Relaxed surfaces of Hf11N6Au6 (Pmmn)

Miller indices refer to the conventional cell with roughly a = 3.2 Å, b = 4.5 Å, c = 48.4 Å. A slab's termination, or an adsorbate's site, needn't be the most stable one. Unless it was free, the lattice is the bulk crystal's, which may come from another functional.

A (001) slab (12 Au, 22 Hf and 12 N atoms), relaxed in r2SCAN:
46
Lattice="3.2167 0 0 0 4.5164 0 0 0 62.3284" pbc="T T F"
Au 2.413 1.129 7.615
Au 2.413 3.387 9.055
Hf 0.804 1.129 10.082
N 2.413 1.129 11.644
Hf 2.413 3.387 11.784
Hf 0.804 1.129 13.293
N 0.804 3.387 13.305
Hf 2.413 3.387 14.833
N 2.413 1.129 14.938
Hf 0.804 1.129 16.521
Au 2.413 3.387 17.593
Au 2.413 1.129 19.155
Hf 0.804 3.387 20.199
N 2.413 3.387 21.745
Hf 2.413 1.129 21.97
Hf 0.804 3.387 23.293
N 0.804 1.129 23.516
Hf 2.413 1.129 25.061
Au 0.804 3.387 26.105
Au 0.804 1.129 27.689
Hf 2.413 3.387 28.734
N 0.804 3.387 30.277
Hf 0.804 1.129 30.503
Hf 2.413 3.387 31.825
N 2.413 1.129 32.052
Hf 0.804 1.129 33.594
Au 2.413 3.387 34.639
Au 2.413 1.129 36.223
Hf 0.804 3.387 37.268
N 2.413 3.387 38.812
Hf 2.413 1.129 39.035
Hf 0.804 3.387 40.359
N 0.804 1.129 40.584
Hf 2.413 1.129 42.13
Au 0.804 3.387 43.173
Au 0.804 1.129 44.736
Hf 2.413 3.387 45.808
N 0.804 3.387 47.39
Hf 0.804 1.129 47.496
N 2.413 1.129 49.024
Hf 2.413 3.387 49.035
Hf 0.804 1.129 50.545
N 0.804 3.387 50.684
Hf 2.413 3.387 52.246
Au 0.804 1.129 53.274
Au 0.804 3.387 54.714
